Crystal record: Ba3SrTiCoO8 (Amm2)

Ba3SrTiCoO8 was modelled from Sr4TiCoO8 (Cmmm; itself a constructed crystal) by replacing 75% of the Sr by Ba in an ordered pattern.

The geometry is from PBEsol (VASP, 520 eV cutoff) under symmetry constraints. Values from the machine-learned potential PET-OMat-S follow a separate relaxation.

Computing times, on virtual CPUs of a shared Intel Xeon server
Method | k-points | One run
PBEsol (VASP) | 7×7×6 | 3.1 min on 16 CPUs
PET-OMat-S | n/a | under 1 s on 1 CPU
One run is the wall time to compute the 14-atom cell from scratch, at fixed geometry with those k-points, plus any analysis of its bands, orbitals and charges, which differs between methods.

PBEsol often misses the gap of magnetic compounds like this one. The spins were started parallel, and another order may lie lower. The k-mesh alone can make changes of about 3% in the density of states, so its trend here is hardly resolved. A review of the runs doubts the density of states, as the average over energy may be far from the value at the Fermi level itself, and can even change the other way.

Property | Method and value
Formation energy (eV/atom) | PBEsol gives −2.618
Spin moment per atom (μB) | PBEsol gives 0.07
Volume per atom (Å³) | PBEsol gives 14.06, PET-OMat-S gives 14.98
Bulk modulus (GPa) | PET-OMat-S gives 90

It has no band gap in PBEsol, and the states at the Fermi level are mainly Co d and O p. PBEsol+DMFT in the program w2dynamics has no result, as its self-consistent loop didn't settle.

At 0 K, PET-OMat-S finds no imaginary vibration in a supercell of 28 atoms. Its PBEsol energy of mixing from Sr4TiCoO8 and Ba4TiCoO8 in the Cmmm structure is +12 meV/atom.

The crystal is orthorhombic, Amm2 (No. 38), with a = 5.488 Å, b = 5.504 Å, c = 13.032 Å. Its sites are O 2a (0, 0, 0.1458), 2a (0, 0, 0.8518), 2b (1/2, 0, 0.3513), 2b (1/2, 0, 0.6524), 8f (0.242, 0.249, 0.0019); Ti 2b (1/2, 0, 0.5012); Co 2a (0, 0, 0.0001); Ba 2a (0, 0, 0.3535), 2b (1/2, 0, 0.1450), 2b (1/2, 0, 0.8564); Sr 2a (0, 0, 0.6350).